Relaxed point defects in Na3ErV2O8 (P21/c)

Each is one defect in a periodic cell, named by the atoms that it adds and removes. Nearby atoms may have rearranged, and its site needn't be the most stable one. Unless it was free, the lattice is the bulk crystal's, which may come from another functional.

One O vacancy (Er8Na24O63V16, charge +2), relaxed in r2SCAN:
111
Lattice="0.3869 9.7011 7.142 -0.3869 9.7011 -7.142 -10.543 0 7.1592" pbc="T T T"
O -0.621 8.327 -5.278
O -2.059 11.002 -3.685
Er -5.596 9.7 -3.55
Er -0.274 9.723 -3.547
O -3.834 8.379 -3.384
Na -0.325 6.113 -2.269
O -1.282 8.34 -2.167
V -2.949 7.908 -1.979
O -5.227 11.046 -1.813
O -3.16 6.19 -1.728
O -1.64 3.488 -1.332
Na -2.81 11.004 -1.334
O -1.696 13.076 -1.297
O -3.575 8.734 -0.664
O -4.589 13.291 -0.187
Er -2.748 4.846 -0.004
Na -5.565 9.586 -0.04
Er -2.731 14.519 0.019
O -0.842 6.219 0.107
O -0.91 15.849 0.145
Na -10.781 9.889 0.208
O -6.335 6.099 0.257
O -7.428 10.665 0.618
O -1.889 1.005 0.75
O -1.893 10.576 0.799
O -3.751 6.197 1.472
Na -2.686 8.351 1.461
O -3.794 15.836 1.466
Na -2.69 18.055 1.456
V -5.449 6.613 1.642
Na -8.187 8.275 1.557
V -5.459 16.313 1.623
V -0.026 16.322 1.551
O -2.236 3.56 1.788
O -2.343 13.132 1.763
O -7.779 13.151 1.815
O -5.776 8.31 1.899
O -0.24 8.268 1.887
V -8.041 11.42 1.968
V -2.525 1.838 2.052
Na -5.364 3.44 2.101
O -9.722 10.988 2.122
V -2.558 11.431 2.082
Na -5.289 13.116 2.093
Na 0.073 13.238 2.148
O -4.204 1.397 2.18
O -4.236 10.974 2.228
O -0.705 15.464 2.815
O -6.118 15.531 2.945
O -6.059 5.775 2.955
O -7.173 10.846 3.338
Na -2.817 5.048 3.427
Na -2.73 14.724 3.415
Na -8.014 4.792 3.535
O -1.685 10.957 3.497
Er -5.314 9.672 3.616
Er 0.158 9.72 3.674
Na -7.96 14.434 3.72
O -3.582 8.304 3.808
O -9.018 8.339 3.96
O -4.502 3.866 4.233
O -4.462 13.569 4.211
O -10.181 13.833 4.181
O -9.954 3.921 4.271
O -0.948 8.267 4.886
O -6.339 18.124 5.043
Na -5.317 6.188 5.122
Na -5.28 15.942 5.093
V -2.615 7.88 5.174
O -10.171 11.154 5.221
Na -10.59 16.035 5.155
V -8.001 17.637 5.236
V -8.169 7.835 5.327
O -6.597 8.5 5.254
O -4.932 11.069 5.329
O -8.148 6.135 5.397
O -2.826 6.164 5.43
Na -7.766 11.189 5.541
V -10.573 12.845 5.503
O -8.191 15.916 5.456
Na -7.81 1.324 5.588
V -10.519 3.078 5.603
V -5.08 3.053 5.57
V -5.078 12.795 5.551
O -6.772 3.458 5.738
O -6.75 13.274 5.694
Na -2.418 11.077 5.777
O -3.186 8.751 6.488
O -8.633 18.397 6.58
O -9.184 8.26 6.779
O -9.637 13.327 6.869
O -4.154 13.283 6.934
O -9.607 3.595 6.977
Er -7.73 4.732 7.207
Na -5.167 9.697 7.163
Er -7.798 14.559 7.183
O -6.007 6.131 7.387
Na -10.29 10.265 7.365
O -7.288 10.514 7.703
V -10.143 7.173 7.92
O -8.94 6.176 8.584
O -8.888 15.853 8.615
O -7.361 13.101 8.835
Na -7.582 8.326 8.934
O -5.274 8.334 9.003
V -7.696 11.407 9.074
Na -10.355 3.459 9.175
O -9.386 11.083 9.362
O -6.739 10.829 10.381
O -8.565 8.436 11.02
O -9.869 11.062 12.504

One O vacancy (Er8Na24O63V16), relaxed in r2SCAN:
111
Lattice="0.3869 9.7011 7.142 -0.3869 9.7011 -7.142 -10.543 0 7.1592" pbc="T T T"
O -0.631 8.342 -5.302
O -2.028 10.946 -3.762
Er -5.656 9.712 -3.554
O -3.833 8.435 -3.34
Na -0.153 6.224 -2.077
O -1.245 8.374 -2.138
V -2.921 7.924 -1.963
O -5.21 11.081 -1.827
O -3.167 6.214 -1.716
Na -2.779 11.04 -1.463
O -1.682 3.477 -1.41
O -1.734 13.155 -1.369
O -3.526 8.74 -0.634
O -4.59 13.304 -0.169
Er -2.739 4.826 0.008
Na -5.456 9.688 0.002
Er -2.748 14.551 0.022
O -0.906 6.005 0.18
O -6.346 6.122 0.2
O -0.916 15.821 0.221
O -1.927 0.956 0.669
O -7.37 10.639 0.668
O -1.915 10.662 0.67
O -3.798 15.89 1.443
O -3.787 6.154 1.466
Na -8.152 8.329 1.49
Na -2.702 8.317 1.512
Na -2.691 18.029 1.513
V -5.462 6.609 1.602
V -5.474 16.324 1.605
V -0.003 16.331 1.596
O -7.758 13.164 1.741
O -2.287 13.189 1.741
O -2.262 3.484 1.758
O -5.685 8.323 1.855
O -0.345 8.315 1.908
V -2.532 1.771 1.999
V -7.993 11.455 1.989
V -2.534 11.476 1.991
Na -5.326 3.473 2.133
O -9.675 11.025 2.137
Na -5.319 13.188 2.145
O -4.213 1.349 2.168
O -4.214 11.043 2.157
O -6.105 5.792 2.913
O -6.101 15.491 2.913
O -0.611 15.523 2.925
O -7.106 10.953 3.384
O -1.638 10.973 3.379
Na -2.529 4.891 3.522
Na -8.153 14.661 3.477
Na -8.035 4.856 3.587
Er -10.727 9.703 3.586
Er -5.265 9.701 3.581
Er 0.185 9.689 3.563
Na -2.506 14.521 3.605
O -8.9 8.428 3.78
O -3.422 8.448 3.807
O -9.965 3.884 4.2
O -10.164 13.756 4.16
O -4.44 3.921 4.256
O -4.447 13.599 4.273
Na -5.231 6.212 5.047
O -6.313 8.346 4.996
O -0.85 8.379 5.044
Na -5.234 15.908 5.035
O -6.314 18.075 5.018
V -7.997 7.934 5.169
V -2.525 7.928 5.187
Na -10.641 15.993 5.159
V -7.991 17.641 5.173
O -10.265 11.135 5.256
O -4.828 11.056 5.316
O -8.261 6.226 5.446
O -2.728 6.201 5.387
O -8.237 15.926 5.416
V -10.546 3.065 5.538
V -10.597 12.834 5.507
V -5.069 3.092 5.57
V -5.074 12.766 5.584
Na -7.855 1.388 5.686
O -6.748 3.522 5.722
Na -7.856 11.078 5.68
Na -2.384 11.056 5.674
O -6.75 13.196 5.747
O -3.159 8.702 6.525
O -8.597 8.777 6.485
O -8.618 18.446 6.499
O -9.597 3.553 6.895
O -9.656 13.369 6.852
O -4.185 13.253 6.982
Na -5.08 9.681 7.146
Er -7.794 14.563 7.145
Na -10.541 0.009 7.159
Er -7.802 4.854 7.163
Na -10.535 9.708 7.157
O -5.983 6.145 7.349
O -6.986 10.661 7.815
V -10.456 6.703 8.555
Na -7.731 8.326 8.628
O -8.87 15.892 8.571
O -8.841 6.061 8.722
O -7.415 13.183 8.877
O -5.326 8.335 9.012
Na -10.345 3.455 9.12
V -7.625 11.467 9.132
Na -10.381 13.183 9.2
O -9.301 11.011 9.271
O -6.721 10.979 10.522
O -8.505 8.443 10.93
O -9.907 11.055 12.441

One O vacancy (Er8Na24O63V16, charge +1, atomic moments summing to 0.9 μB), loosely relaxed in r2SCAN:
111
Lattice="0.3869 9.7011 7.142 -0.3869 9.7011 -7.142 -10.543 0 7.1592" pbc="T T T"
O -0.559 8.35 -5.265
O -2.061 11.035 -3.658
Er -5.598 9.71 -3.588
Er -0.234 9.748 -3.535
O -3.834 8.397 -3.391
Na -0.204 6.211 -2.185
O -1.284 8.395 -2.15
V -2.944 7.92 -1.985
O -5.218 11.043 -1.831
O -3.132 6.207 -1.717
O -1.649 3.516 -1.407
Na -2.832 10.976 -1.31
O -1.747 13.103 -1.3
O -3.586 8.739 -0.671
Na -5.634 9.513 -0.107
O -4.58 13.261 -0.147
Er -2.688 4.88 0.036
O -6.347 6.182 0.145
Er -2.752 14.529 0.113
O -0.822 6.123 0.152
Na -10.721 9.91 0.203
O -0.928 15.849 0.241
O -7.441 10.689 0.581
O -1.839 0.97 0.767
O -1.913 10.595 0.782
O -3.785 6.264 1.362
Na -2.649 8.33 1.453
O -3.791 15.888 1.473
Na -2.651 18.033 1.461
V -5.466 6.636 1.562
Na -8.212 8.306 1.617
V -5.464 16.327 1.572
V 0.004 16.335 1.611
O -2.186 3.542 1.789
O -0.236 8.347 1.849
O -2.275 13.145 1.803
O -7.803 13.181 1.758
O -5.8 8.322 1.896
V -8.03 11.458 1.938
V -2.496 1.826 2.047
Na -5.304 3.499 2.129
O -9.713 11.033 2.122
V -2.546 11.438 2.087
O -4.178 1.406 2.17
Na -5.351 13.149 2.191
O -4.22 11.023 2.257
O -6.071 5.723 2.834
O -6.156 15.507 2.857
O -0.649 15.518 2.91
O -7.12 10.916 3.297
Na -8.244 14.761 3.405
Na -8.029 4.818 3.491
O -1.679 10.929 3.492
Er -5.311 9.663 3.624
Er 0.171 9.702 3.616
Na -2.443 14.423 3.702
O -3.585 8.274 3.822
Na -2.288 4.473 3.884
O -8.987 8.485 3.991
O -10.348 13.881 4.102
O -9.959 3.873 4.165
O -4.408 3.874 4.263
O -4.448 13.62 4.262
O -0.914 8.244 4.85
Na -5.212 6.185 4.955
Na -5.221 15.897 4.97
O -6.314 18.118 5.013
V -2.576 7.844 5.157
O -6.503 8.535 5.221
O -10.179 11.217 5.232
V -7.976 17.639 5.204
O -8.139 6.127 5.34
V -8.109 7.85 5.333
O -4.839 11.075 5.317
Na -10.592 16.06 5.293
O -2.746 6.13 5.448
O -8.209 15.915 5.387
V -10.525 3.078 5.522
Na -7.759 11.183 5.499
V -10.618 12.898 5.466
Na -7.813 1.379 5.552
V -5.043 3.053 5.576
V -5.029 12.789 5.592
O -6.728 3.471 5.684
Na -2.377 11.034 5.79
O -6.704 13.216 5.771
O -3.116 8.719 6.483
O -8.608 18.376 6.563
O -9.13 8.193 6.793
O -9.666 13.471 6.775
O -9.568 3.604 6.856
O -4.105 13.276 6.973
Er -7.704 4.796 7.134
Na -5.174 9.613 7.061
Er -7.754 14.593 7.13
O -5.932 6.149 7.288
Na -10.336 10.141 7.327
O -7.235 10.529 7.673
V -10.126 7.14 7.966
O -8.84 6.116 8.582
O -8.869 15.843 8.616
Na -7.604 8.354 8.83
O -7.397 13.116 8.789
Na -10.3 3.535 9.03
O -5.3 8.345 8.974
V -7.679 11.417 9.034
Na -10.381 13.247 9.178
O -9.37 11.071 9.296
O -6.728 10.869 10.363
O -8.52 8.464 10.989
O -9.886 11.054 12.473

One O vacancy (Er8Na24O63V16, charge +2), loosely relaxed in HSE06:
111
Lattice="0.3869 9.7011 7.142 -0.3869 9.7011 -7.142 -10.543 0 7.1592" pbc="T T T"
O -0.611 8.312 -5.271
O -2.053 11.005 -3.705
Er -5.599 9.699 -3.551
Er -0.273 9.724 -3.548
O -3.84 8.375 -3.368
Na -0.328 6.122 -2.272
O -1.302 8.347 -2.176
V -2.953 7.912 -1.978
O -5.236 11.056 -1.819
O -3.153 6.204 -1.719
O -1.621 3.495 -1.322
Na -2.81 11.012 -1.34
O -1.677 13.081 -1.29
O -3.57 8.728 -0.673
O -4.581 13.283 -0.206
Er -2.749 4.845 -0.004
Na -5.569 9.582 -0.04
Er -2.731 14.517 0.016
O -0.83 6.225 0.124
Na -10.779 9.885 0.205
O -0.914 15.852 0.161
O -6.339 6.101 0.274
O -7.435 10.673 0.631
O -1.896 1.008 0.759
O -1.903 10.582 0.807
O -3.766 6.193 1.464
Na -2.686 8.343 1.469
O -3.81 15.832 1.454
Na -2.69 18.048 1.46
V -5.454 6.606 1.644
Na -8.189 8.269 1.568
V -5.461 16.31 1.623
V -0.03 16.318 1.552
O -2.243 3.548 1.783
O -7.787 13.14 1.81
O -2.352 13.12 1.76
O -5.767 8.294 1.906
O -0.223 8.257 1.881
V -2.523 1.835 2.049
V -8.039 11.419 1.968
Na -5.36 3.435 2.095
O -9.707 10.985 2.131
V -2.556 11.429 2.079
Na -5.288 13.11 2.085
Na 0.077 13.231 2.141
O -4.187 1.391 2.188
O -4.219 10.971 2.241
O -0.704 15.47 2.803
O -6.053 5.779 2.947
O -6.107 15.535 2.933
O -7.166 10.852 3.323
Na -2.815 5.043 3.431
Na -2.734 14.722 3.42
Na -8.011 4.786 3.541
O -1.679 10.96 3.477
Er -5.315 9.672 3.616
Er 0.162 9.725 3.676
Na -7.96 14.436 3.719
O -3.589 8.3 3.827
O -9.026 8.332 3.986
O -4.508 3.859 4.245
O -4.471 13.561 4.223
O -10.191 13.833 4.186
O -9.96 3.915 4.279
O -0.964 8.272 4.873
O -6.357 18.126 5.028
Na -5.318 6.195 5.128
Na -5.283 15.946 5.098
V -2.616 7.881 5.174
O -10.184 11.171 5.213
Na -10.594 16.044 5.156
V -8.003 17.639 5.236
V -8.179 7.833 5.338
O -6.622 8.501 5.251
O -4.937 11.081 5.324
O -8.146 6.147 5.405
O -2.818 6.177 5.433
Na -7.768 11.194 5.536
V -10.569 12.855 5.498
O -8.186 15.929 5.459
Na -7.809 1.331 5.584
V -10.515 3.083 5.601
V -5.076 3.053 5.568
V -5.077 12.796 5.551
O -6.754 3.464 5.746
O -6.734 13.276 5.706
Na -2.415 11.084 5.77
O -3.175 8.745 6.476
O -8.621 18.392 6.57
O -9.189 8.247 6.786
O -9.629 13.327 6.846
O -4.149 13.278 6.917
O -9.601 3.597 6.96
Er -7.724 4.729 7.211
Na -5.163 9.698 7.163
Er -7.798 14.561 7.181
O -6.011 6.135 7.404
Na -10.289 10.271 7.362
O -7.294 10.518 7.713
V -10.144 7.167 7.927
O -8.948 6.183 8.573
O -8.905 15.848 8.603
O -7.368 13.088 8.827
Na -7.58 8.32 8.944
O -5.263 8.321 9.004
V -7.69 11.403 9.072
Na -10.355 3.461 9.169
O -9.366 11.081 9.372
O -6.731 10.838 10.364
O -8.574 8.431 11.039
O -9.879 11.077 12.5

One O vacancy (Er8Na24O63V16, charge +1, atomic moments summing to 0.9 μB), loosely relaxed in HSE06:
111
Lattice="0.3869 9.7011 7.142 -0.3869 9.7011 -7.142 -10.543 0 7.1592" pbc="T T T"
O -0.587 8.331 -5.264
O -2.065 10.993 -3.686
Er -5.62 9.701 -3.57
Er -0.261 9.733 -3.528
O -3.854 8.386 -3.371
Na -0.284 6.141 -2.203
O -1.317 8.355 -2.158
V -2.971 7.916 -1.977
O -5.267 11.052 -1.83
O -3.187 6.212 -1.719
Na -2.841 11.027 -1.352
O -1.614 3.469 -1.317
O -1.691 13.096 -1.273
O -3.594 8.732 -0.674
O -4.6 13.272 -0.21
Na -5.613 9.55 -0.062
Er -2.708 4.861 -0.002
Er -2.764 14.523 0.024
O -0.89 6.081 0.204
Na -10.766 9.903 0.196
O -0.961 15.868 0.197
O -6.341 6.114 0.257
O -7.452 10.677 0.626
O -1.893 0.993 0.772
O -1.957 10.634 0.772
Na -2.644 8.325 1.441
O -3.783 6.189 1.466
O -3.798 15.859 1.467
Na -2.688 18.063 1.457
V -5.462 6.607 1.637
Na -8.225 8.265 1.627
V -5.454 16.319 1.613
V -0.041 16.331 1.57
O -2.252 3.534 1.794
O -0.261 8.387 1.824
O -7.758 13.142 1.8
O -2.375 13.147 1.772
O -5.783 8.292 1.909
V -8.043 11.432 1.967
V -2.519 1.825 2.06
Na -5.326 3.437 2.06
O -9.711 11.015 2.149
V -2.589 11.45 2.069
Na -5.317 13.128 2.105
Na 0.084 13.239 2.139
O -4.184 1.385 2.197
O -4.253 10.996 2.243
O -0.688 15.5 2.848
O -6.063 5.764 2.93
O -6.107 15.539 2.918
O -7.173 10.853 3.322
Na -2.801 5.04 3.426
O -1.699 10.95 3.446
Na -2.717 14.721 3.441
Er -5.328 9.675 3.614
Er 0.135 9.695 3.605
Na -8.087 14.588 3.577
Na -7.911 4.653 3.661
O -3.6 8.299 3.823
O -9.031 8.385 4.05
O -4.485 3.846 4.23
O -4.468 13.57 4.231
O -10.232 13.846 4.182
O -9.955 3.897 4.265
O -0.974 8.257 4.852
O -6.356 18.114 5.009
Na -5.344 6.22 5.104
Na -5.288 15.918 5.084
V -2.624 7.876 5.164
O -10.193 11.183 5.234
Na -10.609 16.049 5.195
V -8.005 17.642 5.227
O -6.571 8.515 5.255
O -4.92 11.075 5.317
O -8.103 6.146 5.404
O -2.832 6.171 5.425
V -8.142 7.843 5.377
O -8.191 15.932 5.447
V -5.086 3.055 5.55
Na -7.777 11.196 5.537
V -10.586 12.865 5.502
Na -7.828 1.358 5.585
V -10.51 3.052 5.582
V -5.068 12.791 5.557
O -6.753 3.488 5.685
O -6.723 13.268 5.728
Na -2.412 11.082 5.775
O -3.172 8.737 6.473
O -8.605 18.393 6.571
O -9.027 8.234 6.842
O -9.635 13.361 6.834
O -9.544 3.514 6.921
O -4.147 13.263 6.921
Na -5.21 9.638 7.098
Er -7.735 4.762 7.215
Er -7.789 14.564 7.178
O -5.955 6.114 7.379
Na -10.326 10.17 7.361
O -7.266 10.546 7.711
V -10.169 7.118 7.981
O -8.872 6.074 8.57
O -8.928 15.856 8.573
O -7.357 13.101 8.828
Na -7.628 8.264 8.887
O -5.289 8.328 8.983
Na -10.344 3.597 9.108
V -7.686 11.417 9.069
O -9.361 11.099 9.356
O -6.736 10.861 10.376
O -8.578 8.431 11.032
O -9.897 11.051 12.461

One Er vacancy (Er7Na24O64V16, charge -3), loosely relaxed in r2SCAN:
111
Lattice="0.3869 9.7011 7.142 -0.3869 9.7011 -7.142 -10.543 0 7.1592" pbc="T T T"
O -0.538 8.233 -5.568
O -2.239 11.373 -3.752
O -3.794 8.525 -3.42
Na -0.117 15.897 -2.151
V -2.982 7.931 -1.983
O -1.345 8.279 -1.989
O -3.301 6.202 -1.798
O -5.17 11.036 -1.84
Na -2.427 10.934 -1.574
O -1.685 3.532 -1.437
O -1.717 13.275 -1.415
O -3.631 8.71 -0.641
Na -0.179 9.345 -0.312
O -4.517 13.252 -0.164
Er -2.759 4.925 -0.067
Na -5.469 9.693 0.002
Er -2.716 14.573 0.033
O -0.863 15.734 0.053
O -6.412 6.148 0.172
O -0.887 6.123 0.171
Na -10.751 10.051 0.32
O -1.903 1.058 0.706
O -1.914 10.568 0.707
O -7.299 10.691 0.651
O -3.84 6.296 1.304
V -5.511 6.667 1.55
Na -2.731 8.342 1.475
O -3.756 15.906 1.497
V 0.013 16.274 1.461
Na -2.491 18.178 1.523
V -0.003 6.572 1.584
Na -8.503 8.471 1.582
V -5.441 16.33 1.649
O -2.499 3.631 1.664
O -2.29 13.141 1.731
O -0.226 8.291 1.843
O -7.632 13.198 1.806
O -5.763 8.361 1.852
V -2.661 1.91 1.957
O -9.588 11.124 1.993
V -2.537 11.43 1.997
V -7.95 11.472 1.992
Na -5.291 13.145 2.044
O -4.343 1.381 2.051
Na -5.305 3.579 2.121
Na 0.115 13.204 2.147
O -4.212 11.003 2.174
Na 0.068 3.269 2.316
O -0.679 15.509 2.807
O -0.634 5.726 2.888
O -6.054 5.796 2.877
O -6.059 15.559 2.999
Na -8.172 5.164 3.352
O -7.139 10.877 3.43
O -1.651 10.943 3.4
Er -5.224 0.031 3.542
Na -2.618 14.637 3.49
Er -5.323 9.671 3.608
Er 0.191 9.7 3.568
Na -7.929 14.464 3.662
Na -2.374 4.527 3.798
O -8.689 8.037 3.764
O -3.457 8.415 3.77
O -4.49 13.54 4.149
O -4.49 3.899 4.274
O -9.914 3.97 4.266
O -9.863 13.593 4.344
Na -10.614 6.426 4.836
O -0.874 8.27 4.879
Na -5.239 6.119 5.032
O -6.33 18.097 4.978
V -2.549 7.9 5.143
O -6.199 8.318 5.101
Na -5.255 15.95 5.102
V -7.882 7.792 5.198
V -8.006 17.672 5.157
O -4.81 11.057 5.318
O -2.848 6.201 5.428
O -8.254 15.961 5.421
O -8.049 6.069 5.483
V -5.106 12.768 5.5
V -5.033 3.029 5.602
V -10.545 3.123 5.57
Na -8.065 10.927 5.631
O -10.391 11.17 5.582
Na -7.814 1.358 5.678
Na -2.351 11.048 5.72
V -10.557 12.83 5.691
O -6.792 13.195 5.655
O -6.705 3.403 5.847
O -8.627 18.534 6.448
O -8.638 8.643 6.45
O -3.077 8.774 6.475
O -4.232 13.36 6.858
O -9.658 3.572 6.981
Na -5.082 9.693 7.145
O -9.683 13.371 7.099
Er -7.827 14.531 7.119
Er -7.789 4.775 7.214
O -5.928 6.038 7.433
O -7.083 10.625 7.818
O -8.863 6.163 8.591
Na -7.809 8.35 8.578
O -8.826 15.829 8.567
O -7.311 13.198 8.863
O -5.351 8.34 8.977
V -7.61 11.498 9.15
O -9.287 11.132 9.415
O -6.702 10.984 10.524
O -8.508 8.46 10.896
O -9.935 11.106 12.453

One Er vacancy (Er7Na24O64V16, charge -2, atomic moments summing to 0.8 μB), relaxed in r2SCAN:
111
Lattice="0.3869 9.7011 7.142 -0.3869 9.7011 -7.142 -10.543 0 7.1592" pbc="T T T"
O -0.569 8.232 -5.59
O -2.205 11.378 -3.745
O -3.784 8.541 -3.409
V -2.973 7.935 -1.982
O -1.333 8.286 -1.998
O -3.296 6.209 -1.803
O -5.172 11.04 -1.845
Na -2.478 10.931 -1.558
O -1.683 3.523 -1.412
O -1.725 13.258 -1.422
O -3.613 8.716 -0.634
Na -0.194 9.348 -0.298
O -4.535 13.251 -0.162
Er -2.768 4.93 -0.069
Na -5.47 9.694 0.002
Er -2.748 14.56 0.024
O -0.842 15.707 0.062
O -6.396 6.148 0.172
O -0.896 6.133 0.162
Na -10.742 10.05 0.307
O -7.319 10.684 0.642
O -1.897 1.042 0.72
O -1.918 10.57 0.697
O -3.829 6.291 1.325
Na -2.716 8.339 1.491
O -3.744 15.905 1.495
V 0.023 16.266 1.47
Na -2.528 18.165 1.525
V -0.004 6.576 1.572
V -5.502 6.665 1.557
Na -8.458 8.467 1.568
V -5.434 16.329 1.645
O -2.503 3.617 1.663
O -2.292 13.145 1.723
O -0.23 8.291 1.846
O -7.637 13.191 1.812
O -5.762 8.359 1.855
V -2.654 1.904 1.965
O -9.599 11.113 2.005
V -2.538 11.433 1.991
V -7.96 11.464 1.991
Na -5.287 13.146 2.049
O -4.326 1.377 2.067
Na -5.306 3.576 2.119
O -4.212 11.008 2.169
Na 0.112 13.187 2.165
Na 0.074 3.294 2.271
O -0.67 15.526 2.823
O -0.622 5.715 2.875
O -6.057 5.791 2.877
O -6.052 15.556 2.992
Na -8.148 5.108 3.388
O -7.147 10.861 3.417
O -1.648 10.95 3.392
Er -5.235 0.024 3.549
Na -2.634 14.647 3.473
Er -5.308 9.676 3.602
Er 0.192 9.701 3.568
Na -7.911 14.454 3.678
Na -2.398 4.587 3.764
O -8.726 8.028 3.755
O -3.458 8.418 3.774
O -4.493 13.545 4.158
O -4.488 3.905 4.275
O -9.925 3.981 4.277
O -9.875 13.574 4.327
Na -10.624 6.4 4.883
O -0.875 8.281 4.893
Na -5.237 6.121 5.034
Na -10.656 15.915 4.987
O -6.331 18.094 4.984
V -2.549 7.908 5.149
O -6.218 8.322 5.087
Na -5.258 15.952 5.102
V -7.892 7.796 5.188
V -8.006 17.669 5.162
O -4.818 11.06 5.317
O -2.837 6.205 5.433
O -8.252 15.958 5.428
O -8.046 6.082 5.488
V -5.11 12.771 5.506
V -5.043 3.032 5.595
V -10.544 3.122 5.581
Na -8.014 10.936 5.624
O -10.364 11.167 5.6
Na -7.833 1.364 5.66
Na -2.349 11.054 5.707
V -10.568 12.835 5.682
O -6.8 13.196 5.656
O -6.716 3.409 5.827
O -8.648 8.658 6.434
O -3.082 8.777 6.482
O -8.627 18.532 6.455
O -4.237 13.358 6.867
O -9.652 3.566 6.991
Na -5.078 9.696 7.145
O -9.703 13.395 7.09
Er -7.797 14.542 7.128
Er -7.779 4.768 7.223
O -5.921 6.041 7.426
O -7.071 10.624 7.811
O -8.865 6.176 8.566
Na -7.81 8.347 8.592
O -8.821 15.842 8.574
O -7.319 13.196 8.859
O -5.34 8.339 8.977
V -7.607 11.492 9.144
O -9.282 11.119 9.402
O -6.699 10.983 10.519
O -8.51 8.453 10.904
O -9.932 11.108 12.45

One interstitial O atom (Er8Na24O65V16, charge -2), loosely relaxed in r2SCAN:
113
Lattice="0.3869 9.7011 7.142 -0.3869 9.7011 -7.142 -10.543 0 7.1592" pbc="T T T"
O -0.641 8.343 -5.286
O -2.047 10.973 -3.701
Er -0.206 9.713 -3.552
O -3.827 8.368 -3.415
O -1.258 8.341 -2.204
Na -0.203 15.907 -2.204
V -2.936 7.895 -2.005
O -5.299 11.096 -1.835
O -3.153 6.184 -1.735
O -1.635 3.483 -1.364
Na -2.865 11.109 -1.439
O -1.686 13.208 -1.359
O -3.618 8.787 -0.761
O -8.928 8.792 -0.529
Na -0.361 9.252 -0.188
O -4.58 13.313 -0.24
Na -5.63 9.564 -0.135
Er -2.775 14.581 0.017
Er -2.371 5.034 0.078
Na -10.691 10.002 0.218
O -0.963 15.871 0.191
O -6.416 6.156 0.274
O -1.494 7.025 0.416
O -1.862 0.941 0.729
O -1.975 10.624 0.655
O -7.355 10.702 0.743
O -3.918 15.929 1.32
Na -2.94 8.346 1.449
Na -2.702 18.021 1.429
O -3.896 6.003 1.544
V -0.058 6.602 1.452
Na -8.136 8.274 1.556
V -5.593 16.336 1.601
V -0.036 16.337 1.574
V -5.501 6.627 1.665
O -2.276 13.2 1.721
O -2.286 3.477 1.772
O -5.596 8.373 1.827
O -7.851 13.234 1.784
Na -5.137 3.541 1.944
V -2.518 1.773 2.026
V -8.028 11.527 2.035
V -2.559 11.49 1.967
Na -5.4 13.258 2.078
O -4.199 1.335 2.163
O -9.695 11.033 2.216
O -4.244 11.118 2.164
O -0.743 5.832 2.789
O -0.61 15.468 2.896
O -6.21 5.972 3.026
O -6.096 15.533 2.982
O -1.681 10.963 3.348
O -7.122 11.052 3.435
Na -8.183 14.817 3.422
Na -2.714 4.986 3.477
Er 0.165 9.672 3.489
Er -5.289 9.782 3.58
O -8.889 8.464 3.744
Na -7.778 4.615 3.805
O -3.503 8.453 3.767
Na -2.393 14.327 3.767
O -4.574 3.918 4.188
O -4.47 13.592 4.176
O -9.967 13.631 4.285
O -9.801 3.859 4.408
O -0.915 8.277 4.861
Na -10.633 6.164 5.042
V -2.586 7.921 5.126
O -6.333 8.453 5.05
Na -5.195 15.859 5.077
O -6.276 18.072 5.076
Na -5.381 6.209 5.208
V -8.012 7.971 5.151
O -10.327 11.069 5.341
O -4.746 11.078 5.325
V -7.971 17.679 5.264
O -2.873 6.215 5.404
O -8.225 6.264 5.4
O -8.268 15.961 5.45
V -5.148 3.116 5.547
V -10.559 12.778 5.606
V -4.971 12.806 5.569
Na -7.856 1.456 5.739
V -10.507 2.969 5.657
Na -2.308 11.049 5.725
O -6.794 3.597 5.771
Na -7.897 11.12 5.757
O -6.647 13.217 5.854
O -8.702 8.783 6.435
O -3.131 8.776 6.463
O -3.982 13.366 6.849
O -9.398 2.903 6.986
O -9.623 13.266 6.979
Na -5.173 9.611 7.065
Er -8.231 4.864 7.195
Er -7.807 14.554 7.152
O -10.516 5.19 7.259
O -6.177 6.099 7.439
O -7.032 10.662 7.85
O -8.917 15.911 8.521
Na -7.977 8.361 8.644
O -8.81 6.217 8.771
O -7.3 13.231 8.907
O -10.372 8.345 8.981
O -5.422 8.363 8.993
Na -10.408 3.551 9.246
V -7.578 11.522 9.182
Na -10.327 13.238 9.335
O -9.249 11.173 9.439
O -6.672 11.014 10.561
Er -4.888 9.685 10.71
O -8.459 8.568 11.062
O -10.107 10.988 12.391
